Relaxed point defects in KZnCuTiS4 (Ama2)

Each is one defect in a periodic cell, named by the atoms that it adds and removes. Nearby atoms may have rearranged, and its site needn't be the most stable one. Unless it was free, the lattice is the bulk crystal's, which may come from another functional.

P in place of one S atom (Cu8K8PS31Ti8Zn8, charge -1), loosely relaxed in r2SCAN:
64
Lattice="-7.4505 -9.4043 2.7136 7.4505 -9.4043 2.7136 0 9.4043 8.1408" pbc="T T T"
Zn 0.004 0 0.259
S -0.027 -2.042 1.333
Ti -5.604 -7.207 2.687
Ti 1.876 -7.216 2.707
Cu -1.891 -2 2.714
Zn -3.73 -9.372 2.943
Zn 0.012 -9.388 2.938
Zn 3.728 -9.397 2.938
S -3.7 -11.408 4.037
S 0.001 -11.426 4.021
S 3.722 -11.433 4.023
S 0.024 -7.361 4.043
S 3.732 -7.366 4.033
S -3.741 -7.325 3.993
S -1.887 -3.89 4.042
K 1.876 -3.294 4.06
P 1.865 0.163 4.095
S -1.885 -0.201 4.181
Cu -1.838 -11.398 5.424
Cu -5.587 -7.433 5.418
Cu 1.886 -7.391 5.423
Ti -1.873 -2.16 5.425
Ti 1.867 2.135 5.404
Zn 0.089 -0.005 5.591
Zn 3.642 -0.003 5.591
Zn -3.716 0.016 5.67
S 0.005 -16.759 6.732
S -1.829 -13.291 6.748
S -5.584 -5.5 6.733
S 1.898 -5.5 6.74
K 1.887 -12.884 6.827
K -2.065 -5.999 6.775
K 5.749 -5.986 6.797
S -3.726 -2.019 6.761
S -0.035 -2.032 6.757
S 3.768 -2.034 6.754
S 0.005 2.021 6.769
S -1.839 -9.602 6.891
S 1.876 -9.197 6.889
Ti -1.844 -11.562 8.135
Ti 1.87 -7.219 8.122
Cu -1.873 -1.991 8.145
Cu 5.606 -2.007 8.142
Cu 1.867 2.04 8.143
Zn 0.005 -9.393 8.364
S 0.004 -7.35 9.438
K -5.509 -3.529 9.435
K 1.87 -3.412 9.437
K -1.713 3.429 9.439
S 0.009 -11.422 9.471
S -3.723 -7.382 9.484
S 3.703 -7.358 9.48
S -1.881 -3.882 9.47
S 5.589 -3.898 9.467
S 1.869 3.922 9.483
S -1.86 -0.178 9.601
S 5.598 -0.197 9.605
S -5.601 0.208 9.602
S 1.87 0.219 9.598
Cu 1.834 -7.39 10.844
Ti 5.585 -2.17 10.844
Ti -1.86 -2.15 10.844
K -1.853 -5.98 12.161
S 1.803 -5.487 12.154

P in place of one S atom (Cu8K8PS31Ti8Zn8, charge +1), relaxed in r2SCAN:
64
Lattice="-7.4505 -9.4043 2.7136 7.4505 -9.4043 2.7136 0 9.4043 8.1408" pbc="T T T"
Zn 0.019 0.065 0.128
S -0.048 -1.89 1.378
Ti -5.203 -7.57 2.637
Ti 1.878 -7.224 2.726
Cu -1.941 -1.876 2.716
Zn 3.755 -9.352 2.928
Zn -3.558 -9.712 2.984
Zn 0.084 -9.441 3.03
S -3.539 -11.769 3.952
S 3.721 -11.396 3.991
S 3.741 -7.329 4.042
S -1.962 -3.805 4.001
S 0.153 -11.491 4.084
S -3.492 -7.64 4.076
S 0.067 -7.391 4.095
K 1.811 -3.412 4.059
S 1.824 0.282 4.054
S -1.978 -0.079 4.239
S 0.782 -15.373 4.661
Cu -5.48 -7.238 5.287
Ti 1.881 2.211 5.341
Cu -1.747 -11.559 5.399
Ti -1.898 -2.098 5.409
Cu 1.934 -7.379 5.49
Zn 3.707 -0.02 5.555
Zn -0.022 0.076 5.573
Zn -3.757 0.083 5.906
P 0.216 -16.573 6.469
S 0.037 -1.976 6.621
K -1.85 -5.921 6.702
S -5.43 -5.452 6.692
S 3.734 -2.032 6.697
S 0.019 2.114 6.671
S -1.781 -13.38 6.794
S -1.866 -9.679 6.803
K 5.462 -5.905 6.816
S 1.882 -5.5 6.824
K 1.832 -12.735 6.856
S -3.658 -2.009 6.863
S 1.911 -9.154 7.001
Ti -1.85 -11.611 8.105
Cu -1.706 -2.051 8.12
Cu 5.579 -1.975 8.117
Cu 1.842 2.027 8.104
Ti 1.782 -7.192 8.242
Zn -0.049 -9.413 8.319
K 1.919 -3.189 9.207
S -3.759 -7.409 9.411
S -0.168 -7.391 9.422
S -1.468 -3.971 9.367
K -5.762 -3.459 9.409
K -1.451 3.547 9.432
S -0.016 -11.421 9.454
S 5.641 -3.847 9.472
S 1.82 3.902 9.465
S -1.722 -0.306 9.638
S 5.595 -0.156 9.557
S -5.469 -0.103 9.598
S 1.886 0.238 9.597
S 3.479 -7.297 9.799
Ti -1.628 -2.318 10.812
Ti 5.599 -2.107 10.842
Cu 1.47 -7.558 10.966
K -2.351 -5.875 12.01

P in place of one S atom (Cu8K8PS31Ti8Zn8, atomic moments summing to 0.7 μB), relaxed in r2SCAN:
64
Lattice="-7.4505 -9.4043 2.7136 7.4505 -9.4043 2.7136 0 9.4043 8.1408" pbc="T T T"
Zn 0.034 -0.117 0.236
S -0.062 -2.158 1.293
Ti -5.651 -7.264 2.672
Ti 1.895 -7.198 2.72
Cu -1.893 -2 2.712
Zn -3.717 -9.367 2.91
Zn 0.022 -9.357 2.963
Zn 3.731 -9.381 2.962
S -3.718 -7.265 3.888
S -3.695 -11.397 4.014
S 0.009 -11.397 4.036
S 0.034 -7.32 4.043
K 1.816 -3.348 4.048
S 3.696 -11.409 4.056
S 3.743 -7.352 4.053
S -1.882 -3.87 4.059
P 1.862 0.167 4.129
S -1.898 -0.17 4.176
Cu -1.845 -11.409 5.412
Cu -5.451 -7.455 5.416
Cu 1.887 -7.383 5.434
Ti -1.872 -2.13 5.426
Ti 1.917 2.147 5.444
Zn 3.72 0.007 5.589
Zn 0.034 0.066 5.59
Zn -3.728 0.041 5.687
S -1.838 -13.308 6.724
S -5.307 -5.566 6.696
S -0.022 -1.974 6.74
S 3.736 -2.034 6.7
S 0.028 2.108 6.747
K 1.929 -12.857 6.781
K -1.864 -5.959 6.773
K 5.426 -5.975 6.785
S 1.866 -5.497 6.759
S -3.716 -1.992 6.774
S 0.076 -16.948 6.866
S -1.815 -9.614 6.878
S 1.873 -9.198 6.894
Ti -1.847 -11.586 8.11
Ti 1.836 -7.226 8.135
Cu -1.846 -1.957 8.14
Cu 5.546 -2.008 8.129
Cu 1.864 2.047 8.162
Zn 0.018 -9.436 8.373
S -0.041 -7.385 9.426
S 5.397 -3.894 9.432
K -5.358 -3.502 9.439
K -1.605 3.482 9.43
S -0.023 -11.46 9.489
S -3.712 -7.411 9.526
S 3.661 -7.338 9.509
S -1.821 -3.851 9.458
K 1.819 -3.429 9.48
S 1.919 3.933 9.481
S 5.594 -0.21 9.62
S -1.84 -0.146 9.602
S -5.601 0.168 9.578
S 1.872 0.235 9.618
Cu 1.764 -7.405 10.844
Ti 5.519 -2.194 10.838
Ti -1.834 -2.122 10.84
K -1.907 -5.959 12.149
S 1.581 -5.535 12.18

P in place of one S atom (Cu8K8PS31Ti8Zn8, charge +3), loosely relaxed in r2SCAN:
64
Lattice="-7.4505 -9.4043 2.7136 7.4505 -9.4043 2.7136 0 9.4043 8.1408" pbc="T T T"
S 0.056 -1.569 1.541
Ti 1.832 -7.224 2.581
Cu 0.841 0.587 2.59
Cu -1.904 -1.909 2.773
Zn -0.008 -9.384 2.901
Zn 3.659 -9.394 2.885
Ti -5.58 -6.968 2.903
Zn -3.774 -9.484 3.117
S 0.038 -11.422 3.972
S 3.792 -11.418 3.983
S 0.013 -7.326 3.969
S 3.661 -7.338 3.952
S -1.922 -3.844 4.029
K 1.586 -3.676 4.019
S -3.67 -11.474 4.215
S -1.936 -0.161 4.274
S -3.647 -7.432 4.373
S 1.823 -0.389 4.373
Ti 1.94 1.772 5.078
Zn -0.075 -18.596 5.413
Cu 1.846 -7.326 5.392
P -5.36 -6.739 5.383
Cu -1.714 -11.451 5.474
Ti -1.975 -2.168 5.478
Zn 3.911 -0.218 5.723
Zn -0.131 -0.077 5.798
Zn -3.775 0.07 5.772
S 0.138 2.14 6.363
K 1.88 -12.452 6.579
S -0.223 -16.718 6.75
S -1.524 -13.343 6.767
K -1.448 -5.83 6.833
K 5.141 -5.721 6.81
S 1.832 -5.458 6.765
S 3.938 -2.215 6.821
S -3.845 -2.008 6.777
S -1.741 -9.661 6.947
S 1.872 -9.096 6.93
S -0.176 -2.064 6.899
S -1.431 5.598 6.935
Cu 1.876 2.08 7.898
Ti -1.649 -11.65 8.173
Ti 1.872 -7.155 8.189
Cu -2.069 -1.972 8.216
Cu 5.792 -2.047 8.196
Zn 0.072 -9.349 8.494
S -3.766 -7.445 9.169
S 1.838 3.884 9.298
K 1.742 -3.332 9.447
K -1.753 3.502 9.406
S 0.172 -11.411 9.528
S 3.742 -7.258 9.513
S -2.033 -3.871 9.512
S 5.544 -0.167 9.522
S 1.824 0.225 9.477
S 0.062 -7.296 9.582
K -5.521 -3.218 9.635
S -1.977 -0.157 9.701
S -5.5 0.453 9.754
Ti -1.887 -2.161 10.903
Ti 5.714 -2.035 10.918
Cu 1.944 -7.201 10.967
K -2.161 -5.794 12.171
S 1.954 -5.349 12.327

P in place of one S atom (Cu8K8PS31Ti8Zn8, charge +2, atomic moments summing to 0.7 μB), relaxed in r2SCAN:
64
Lattice="-7.4505 -9.4043 2.7136 7.4505 -9.4043 2.7136 0 9.4043 8.1408" pbc="T T T"
Zn -0.089 0.03 0.161
S -0.04 -1.941 1.384
Ti 1.856 -7.207 2.583
Cu -1.911 -1.954 2.749
Cu 0.937 1.033 2.724
Zn -0.008 -9.354 2.889
Zn 3.67 -9.406 2.884
Ti -5.649 -7.035 2.999
Zn -3.764 -9.434 3.169
S 0.049 -11.397 3.958
S 3.716 -11.415 4.026
S 3.655 -7.359 3.973
S 7.109 -7.375 3.978
S 0.026 -7.295 3.952
K 1.634 -3.609 4.03
S -1.876 -3.836 4.086
S -3.658 -11.462 4.205
S -1.908 -0.142 4.223
S -3.546 -7.32 4.268
S 1.854 -0.255 4.288
Ti 2.065 1.895 5.061
Cu 1.833 -7.333 5.41
P -5.093 -6.464 5.448
Cu -1.698 -11.459 5.455
Ti -1.922 -2.117 5.478
Zn 3.894 -0.199 5.686
Zn -0.079 0.032 5.73
Zn -3.761 0.07 5.738
S 0.224 2.252 6.311
K 1.883 -12.537 6.612
S -1.547 -13.358 6.74
K 5.146 -5.849 6.735
S 3.86 -2.22 6.73
K -1.478 -5.836 6.825
S 1.814 -5.478 6.803
S -3.802 -1.992 6.767
S -1.732 -9.677 6.933
S 1.857 -9.119 6.94
S -0.121 -1.942 6.887
Cu 1.932 2.113 7.895
Ti -1.687 -11.672 8.147
Ti 1.847 -7.187 8.219
Cu 5.673 -2.085 8.155
Cu -2.019 -1.917 8.205
Zn 0.058 -9.405 8.509
S -3.674 -7.452 9.216
S 1.926 3.906 9.312
S 0.111 -11.466 9.545
S 5.682 -3.921 9.538
S -1.986 -3.834 9.485
K 1.85 -3.345 9.474
S 5.549 -0.235 9.547
S 1.829 0.249 9.471
K -1.856 3.53 9.492
S 0.035 -7.36 9.599
S 3.704 -7.299 9.554
K -5.593 -3.201 9.671
S -1.983 -0.12 9.707
S -5.541 0.372 9.843
Ti 5.581 -2.163 10.864
Ti -1.88 -2.133 10.891
Cu 1.892 -7.301 11.023
K -1.997 -5.87 12.153
S 1.819 -5.439 12.374
